Relaxed structures from a DFT study of BCl2 adsorbed on Ir(111)

They can include metastable forms and reference structures, such as a clean host or a free molecule. Learned potentials proposed many of the starting structures, and made any amorphous part.

A slab (BCl2Ir96), relaxed in rev-vdW-DF2 with the first 64 atoms held:
99
Lattice="10.9144 0 0 -5.4572 9.4522 0 0 0 27.5" pbc="T T F"
Ir 1.364 0.788 6
Ir 4.093 0.788 6
Ir 6.822 0.788 6
Ir 9.55 0.788 6
Ir 0 3.151 6
Ir 2.729 3.151 6
Ir 5.457 3.151 6
Ir 8.186 3.151 6
Ir -1.364 5.514 6
Ir 1.364 5.514 6
Ir 4.093 5.514 6
Ir 6.822 5.514 6
Ir -2.729 7.877 6
Ir 0 7.877 6
Ir 2.729 7.877 6
Ir 5.457 7.877 6
Ir 0 0 8.228
Ir 2.729 0 8.228
Ir 5.457 0 8.228
Ir 8.186 0 8.228
Ir -1.364 2.363 8.228
Ir 1.364 2.363 8.228
Ir 4.093 2.363 8.228
Ir 6.822 2.363 8.228
Ir -2.729 4.726 8.228
Ir 0 4.726 8.228
Ir 2.729 4.726 8.228
Ir 5.457 4.726 8.228
Ir -4.093 7.089 8.228
Ir -1.364 7.089 8.228
Ir 1.364 7.089 8.228
Ir 4.093 7.089 8.228
Ir 0 1.575 10.456
Ir 2.729 1.575 10.456
Ir 5.457 1.575 10.456
Ir 8.186 1.575 10.456
Ir -1.364 3.938 10.456
Ir 1.364 3.938 10.456
Ir 4.093 3.938 10.456
Ir 6.822 3.938 10.456
Ir -2.729 6.301 10.456
Ir 0 6.301 10.456
Ir 2.729 6.301 10.456
Ir 5.457 6.301 10.456
Ir -4.093 8.665 10.456
Ir -1.364 8.665 10.456
Ir 1.364 8.665 10.456
Ir 4.093 8.665 10.456
Ir 1.364 0.788 12.684
Ir 4.093 0.788 12.684
Ir 6.822 0.788 12.684
Ir 9.55 0.788 12.684
Ir 0 3.151 12.684
Ir 2.729 3.151 12.684
Ir 5.457 3.151 12.684
Ir 8.186 3.151 12.684
Ir -1.364 5.514 12.684
Ir 1.364 5.514 12.684
Ir 4.093 5.514 12.684
Ir 6.822 5.514 12.684
Ir -2.729 7.877 12.684
Ir 0 7.877 12.684
Ir 2.729 7.877 12.684
Ir 5.457 7.877 12.684
Ir -1.358 2.356 14.896
Ir 1.365 2.362 14.905
Ir 4.096 2.367 14.895
Ir 6.825 2.361 14.902
Ir -2.727 4.725 14.899
Ir 0.009 4.724 14.896
Ir 2.742 4.724 14.887
Ir 5.458 4.74 14.922
Ir -1.36 7.087 14.902
Ir 1.375 7.088 14.898
Ir 4.087 7.093 14.919
Ir 6.809 7.081 14.923
Ir -5.449 9.442 14.887
Ir -2.73 9.448 14.895
Ir 0.009 9.447 14.91
Ir 2.735 9.443 14.898
Ir 0.003 1.562 17.082
Ir 2.734 1.572 17.08
Ir 5.459 1.577 17.082
Ir 8.2 1.577 17.079
Ir -1.349 3.93 17.079
Ir 1.378 3.942 17.082
Ir 4.095 3.916 17.072
Ir 6.844 3.912 17.079
Ir -2.694 6.295 17.079
Ir 0.006 6.288 17.079
Ir 5.501 6.276 17.141
Ir -4.072 8.675 17.072
Ir -1.365 8.662 17.082
Ir 1.34 8.679 17.087
Ir 2.708 6.293 17.155
Ir 4.09 8.686 17.155
B 3.496 7.433 18.802
Cl 5.034 6.547 19.547
Cl 2.415 8.057 20.097

A slab (BCl2Ir96), relaxed in rev-vdW-DF2 with the first 64 atoms held:
99
Lattice="10.9144 0 0 -5.4572 9.4522 0 0 0 27.5" pbc="T T F"
Ir 1.364 0.788 6
Ir 4.093 0.788 6
Ir 6.822 0.788 6
Ir 9.55 0.788 6
Ir 0 3.151 6
Ir 2.729 3.151 6
Ir 5.457 3.151 6
Ir 8.186 3.151 6
Ir -1.364 5.514 6
Ir 1.364 5.514 6
Ir 4.093 5.514 6
Ir 6.822 5.514 6
Ir -2.729 7.877 6
Ir 0 7.877 6
Ir 2.729 7.877 6
Ir 5.457 7.877 6
Ir 0 0 8.228
Ir 2.729 0 8.228
Ir 5.457 0 8.228
Ir 8.186 0 8.228
Ir -1.364 2.363 8.228
Ir 1.364 2.363 8.228
Ir 4.093 2.363 8.228
Ir 6.822 2.363 8.228
Ir -2.729 4.726 8.228
Ir 0 4.726 8.228
Ir 2.729 4.726 8.228
Ir 5.457 4.726 8.228
Ir -4.093 7.089 8.228
Ir -1.364 7.089 8.228
Ir 1.364 7.089 8.228
Ir 4.093 7.089 8.228
Ir 0 1.575 10.456
Ir 2.729 1.575 10.456
Ir 5.457 1.575 10.456
Ir 8.186 1.575 10.456
Ir -1.364 3.938 10.456
Ir 1.364 3.938 10.456
Ir 4.093 3.938 10.456
Ir 6.822 3.938 10.456
Ir -2.729 6.301 10.456
Ir 0 6.301 10.456
Ir 2.729 6.301 10.456
Ir 5.457 6.301 10.456
Ir -4.093 8.665 10.456
Ir -1.364 8.665 10.456
Ir 1.364 8.665 10.456
Ir 4.093 8.665 10.456
Ir 1.364 0.788 12.684
Ir 4.093 0.788 12.684
Ir 6.822 0.788 12.684
Ir 9.55 0.788 12.684
Ir 0 3.151 12.684
Ir 2.729 3.151 12.684
Ir 5.457 3.151 12.684
Ir 8.186 3.151 12.684
Ir -1.364 5.514 12.684
Ir 1.364 5.514 12.684
Ir 4.093 5.514 12.684
Ir 6.822 5.514 12.684
Ir -2.729 7.877 12.684
Ir 0 7.877 12.684
Ir 2.729 7.877 12.684
Ir 5.457 7.877 12.684
Ir 2.739 -0.001 14.898
Ir 5.451 0.003 14.92
Ir 1.373 2.358 14.909
Ir 4.099 2.354 14.898
Ir 6.83 2.353 14.887
Ir 9.548 2.359 14.896
Ir -2.728 4.725 14.905
Ir 0.003 4.73 14.895
Ir 2.733 4.723 14.902
Ir 5.464 4.719 14.896
Ir -4.084 7.087 14.896
Ir -1.351 7.087 14.887
Ir 1.365 7.103 14.923
Ir 4.095 7.088 14.899
Ir -5.453 9.45 14.902
Ir 2.716 9.444 14.923
Ir -0.001 1.573 17.082
Ir 2.704 1.59 17.087
Ir 8.206 1.585 17.072
Ir -1.359 3.935 17.08
Ir 1.366 3.94 17.082
Ir 4.107 3.939 17.08
Ir 6.824 3.925 17.082
Ir -2.716 6.305 17.082
Ir 0.002 6.278 17.072
Ir 2.752 6.275 17.079
Ir 5.472 6.293 17.079
Ir 1.408 8.639 17.141
Ir -4.087 8.651 17.08
Ir 4.127 8.658 17.079
Ir 5.455 1.597 17.155
Ir -1.385 8.656 17.155
B 4.864 0.343 18.802
Cl 0.944 8.906 19.546
Cl 3.785 0.965 20.101

A slab (BCl2Ir96), relaxed in rev-vdW-DF2 with the first 64 atoms held:
99
Lattice="10.9144 0 0 -5.4572 9.4522 0 0 0 27.5" pbc="T T F"
Ir 1.364 0.788 6
Ir 4.093 0.788 6
Ir 6.822 0.788 6
Ir 9.55 0.788 6
Ir 0 3.151 6
Ir 2.729 3.151 6
Ir 5.457 3.151 6
Ir 8.186 3.151 6
Ir -1.364 5.514 6
Ir 1.364 5.514 6
Ir 4.093 5.514 6
Ir 6.822 5.514 6
Ir -2.729 7.877 6
Ir 0 7.877 6
Ir 2.729 7.877 6
Ir 5.457 7.877 6
Ir 0 0 8.228
Ir 2.729 0 8.228
Ir 5.457 0 8.228
Ir 8.186 0 8.228
Ir -1.364 2.363 8.228
Ir 1.364 2.363 8.228
Ir 4.093 2.363 8.228
Ir 6.822 2.363 8.228
Ir -2.729 4.726 8.228
Ir 0 4.726 8.228
Ir 2.729 4.726 8.228
Ir 5.457 4.726 8.228
Ir -4.093 7.089 8.228
Ir -1.364 7.089 8.228
Ir 1.364 7.089 8.228
Ir 4.093 7.089 8.228
Ir 0 1.575 10.456
Ir 2.729 1.575 10.456
Ir 5.457 1.575 10.456
Ir 8.186 1.575 10.456
Ir -1.364 3.938 10.456
Ir 1.364 3.938 10.456
Ir 4.093 3.938 10.456
Ir 6.822 3.938 10.456
Ir -2.729 6.301 10.456
Ir 0 6.301 10.456
Ir 2.729 6.301 10.456
Ir 5.457 6.301 10.456
Ir -4.093 8.665 10.456
Ir -1.364 8.665 10.456
Ir 1.364 8.665 10.456
Ir 4.093 8.665 10.456
Ir 1.364 0.788 12.684
Ir 4.093 0.788 12.684
Ir 6.822 0.788 12.684
Ir 9.55 0.788 12.684
Ir 0 3.151 12.684
Ir 2.729 3.151 12.684
Ir 5.457 3.151 12.684
Ir 8.186 3.151 12.684
Ir -1.364 5.514 12.684
Ir 1.364 5.514 12.684
Ir 4.093 5.514 12.684
Ir 6.822 5.514 12.684
Ir -2.729 7.877 12.684
Ir 0 7.877 12.684
Ir 2.729 7.877 12.684
Ir 5.457 7.877 12.684
Ir 0.007 0.001 14.894
Ir 2.74 0.001 14.895
Ir 5.473 0.007 14.897
Ir 8.188 0.007 14.904
Ir 1.37 2.36 14.901
Ir 4.107 2.365 14.891
Ir 6.819 2.359 14.921
Ir 9.536 2.353 14.931
Ir 0.001 4.721 14.892
Ir 2.735 4.718 14.894
Ir 5.465 4.717 14.903
Ir 8.178 4.709 14.933
Ir -4.083 7.086 14.891
Ir -1.36 7.092 14.897
Ir 1.366 7.094 14.891
Ir 4.096 7.088 14.892
Ir 0.045 1.569 17.079
Ir 2.754 1.565 17.081
Ir 1.378 3.938 17.078
Ir 4.066 3.945 17.065
Ir -1.312 3.951 17.081
Ir -2.701 6.318 17.078
Ir 0.016 6.296 17.078
Ir 2.741 6.295 17.075
Ir 5.468 6.32 17.065
Ir 1.371 8.621 17.064
Ir 4.126 8.637 17.066
Ir -4.071 8.661 17.079
Ir -1.348 8.667 17.083
Ir 8.265 1.538 17.17
Ir 5.432 1.552 17.183
Ir 6.838 3.997 17.163
B 6.689 2.246 18.67
Cl 7.913 1.21 19.657
Cl 6.405 3.828 19.654

A slab (BCl2Ir96), relaxed in rev-vdW-DF2 with the first 64 atoms held:
99
Lattice="10.9144 0 0 -5.4572 9.4522 0 0 0 27.5" pbc="T T F"
Ir 1.364 0.788 6
Ir 4.093 0.788 6
Ir 6.822 0.788 6
Ir 9.55 0.788 6
Ir 0 3.151 6
Ir 2.729 3.151 6
Ir 5.457 3.151 6
Ir 8.186 3.151 6
Ir -1.364 5.514 6
Ir 1.364 5.514 6
Ir 4.093 5.514 6
Ir 6.822 5.514 6
Ir -2.729 7.877 6
Ir 0 7.877 6
Ir 2.729 7.877 6
Ir 5.457 7.877 6
Ir 0 0 8.228
Ir 2.729 0 8.228
Ir 5.457 0 8.228
Ir 8.186 0 8.228
Ir -1.364 2.363 8.228
Ir 1.364 2.363 8.228
Ir 4.093 2.363 8.228
Ir 6.822 2.363 8.228
Ir -2.729 4.726 8.228
Ir 0 4.726 8.228
Ir 2.729 4.726 8.228
Ir 5.457 4.726 8.228
Ir -4.093 7.089 8.228
Ir -1.364 7.089 8.228
Ir 1.364 7.089 8.228
Ir 4.093 7.089 8.228
Ir 0 1.575 10.456
Ir 2.729 1.575 10.456
Ir 5.457 1.575 10.456
Ir 8.186 1.575 10.456
Ir -1.364 3.938 10.456
Ir 1.364 3.938 10.456
Ir 4.093 3.938 10.456
Ir 6.822 3.938 10.456
Ir -2.729 6.301 10.456
Ir 0 6.301 10.456
Ir 2.729 6.301 10.456
Ir 5.457 6.301 10.456
Ir -4.093 8.665 10.456
Ir -1.364 8.665 10.456
Ir 1.364 8.665 10.456
Ir 4.093 8.665 10.456
Ir 1.364 0.788 12.684
Ir 4.093 0.788 12.684
Ir 6.822 0.788 12.684
Ir 9.55 0.788 12.684
Ir 0 3.151 12.684
Ir 2.729 3.151 12.684
Ir 5.457 3.151 12.684
Ir 8.186 3.151 12.684
Ir -1.364 5.514 12.684
Ir 1.364 5.514 12.684
Ir 4.093 5.514 12.684
Ir 6.822 5.514 12.684
Ir -2.729 7.877 12.684
Ir 0 7.877 12.684
Ir 2.729 7.877 12.684
Ir 5.457 7.877 12.684
Ir 5.468 -0.001 14.903
Ir 9.547 2.349 14.919
Ir 1.362 2.354 14.899
Ir 4.098 2.363 14.897
Ir 6.837 2.352 14.93
Ir -2.725 4.721 14.898
Ir 0.004 4.722 14.897
Ir 2.736 4.733 14.901
Ir 5.461 4.73 14.906
Ir -4.094 7.092 14.898
Ir -1.361 7.088 14.899
Ir 1.376 7.09 14.894
Ir 4.099 7.096 14.898
Ir -2.731 9.448 14.905
Ir 2.74 9.446 14.914
Ir 5.449 9.445 14.903
Ir 0.043 1.582 17.071
Ir 2.743 1.572 17.08
Ir 5.446 1.571 17.08
Ir 8.184 1.59 17.14
Ir 1.378 3.934 17.082
Ir 4.101 3.935 17.082
Ir -1.346 3.953 17.076
Ir 6.825 3.954 17.082
Ir -2.718 6.297 17.081
Ir 0.009 6.293 17.081
Ir 2.735 6.288 17.077
Ir 5.469 6.297 17.081
Ir 1.342 8.643 17.075
Ir -4.072 8.657 17.084
Ir -1.355 8.657 17.081
Ir 4.108 8.655 17.221
B 3.86 9.02 19.172
Cl 8.427 1.164 19.588
Cl 4.336 8.115 20.59

A slab (BCl2Ir96), relaxed in rev-vdW-DF2 with the first 64 atoms held:
99
Lattice="10.9144 0 0 -5.4572 9.4522 0 0 0 27.5" pbc="T T F"
Ir 1.364 0.788 6
Ir 4.093 0.788 6
Ir 6.822 0.788 6
Ir 9.55 0.788 6
Ir 0 3.151 6
Ir 2.729 3.151 6
Ir 5.457 3.151 6
Ir 8.186 3.151 6
Ir -1.364 5.514 6
Ir 1.364 5.514 6
Ir 4.093 5.514 6
Ir 6.822 5.514 6
Ir -2.729 7.877 6
Ir 0 7.877 6
Ir 2.729 7.877 6
Ir 5.457 7.877 6
Ir 0 0 8.228
Ir 2.729 0 8.228
Ir 5.457 0 8.228
Ir 8.186 0 8.228
Ir -1.364 2.363 8.228
Ir 1.364 2.363 8.228
Ir 4.093 2.363 8.228
Ir 6.822 2.363 8.228
Ir -2.729 4.726 8.228
Ir 0 4.726 8.228
Ir 2.729 4.726 8.228
Ir 5.457 4.726 8.228
Ir -4.093 7.089 8.228
Ir -1.364 7.089 8.228
Ir 1.364 7.089 8.228
Ir 4.093 7.089 8.228
Ir 0 1.575 10.456
Ir 2.729 1.575 10.456
Ir 5.457 1.575 10.456
Ir 8.186 1.575 10.456
Ir -1.364 3.938 10.456
Ir 1.364 3.938 10.456
Ir 4.093 3.938 10.456
Ir 6.822 3.938 10.456
Ir -2.729 6.301 10.456
Ir 0 6.301 10.456
Ir 2.729 6.301 10.456
Ir 5.457 6.301 10.456
Ir -4.093 8.665 10.456
Ir -1.364 8.665 10.456
Ir 1.364 8.665 10.456
Ir 4.093 8.665 10.456
Ir 1.364 0.788 12.684
Ir 4.093 0.788 12.684
Ir 6.822 0.788 12.684
Ir 9.55 0.788 12.684
Ir 0 3.151 12.684
Ir 2.729 3.151 12.684
Ir 5.457 3.151 12.684
Ir 8.186 3.151 12.684
Ir -1.364 5.514 12.684
Ir 1.364 5.514 12.684
Ir 4.093 5.514 12.684
Ir 6.822 5.514 12.684
Ir -2.729 7.877 12.684
Ir 0 7.877 12.684
Ir 2.729 7.877 12.684
Ir 5.457 7.877 12.684
Ir 0.011 0.002 14.896
Ir 8.182 0.001 14.898
Ir -1.363 2.369 14.889
Ir 1.372 2.362 14.898
Ir 6.814 2.358 14.911
Ir -2.724 4.733 14.897
Ir 0.003 4.734 14.9
Ir 2.733 4.72 14.896
Ir 5.459 4.721 14.895
Ir -4.085 7.093 14.896
Ir -1.358 7.087 14.881
Ir 1.365 7.091 14.894
Ir 4.097 7.09 14.895
Ir -2.715 9.447 14.914
Ir -0.006 9.444 14.918
Ir 4.092 2.342 14.954
Ir -0.007 1.579 17.064
Ir 8.222 1.579 17.066
Ir -1.353 3.944 17.076
Ir 1.367 3.957 17.076
Ir 4.103 3.98 17.082
Ir 6.845 3.96 17.076
Ir -2.711 6.313 17.079
Ir 0.004 6.312 17.077
Ir 2.742 6.3 17.078
Ir 5.472 6.298 17.08
Ir -4.117 8.641 17.07
Ir 1.412 8.636 17.074
Ir 4.106 8.663 17.079
Ir 2.71 1.605 17.178
Ir 5.514 1.603 17.153
Ir -1.35 8.646 17.186
B 4.04 0.537 18.744
Cl 2.533 1.051 19.705
Cl 5.55 1.161 19.654
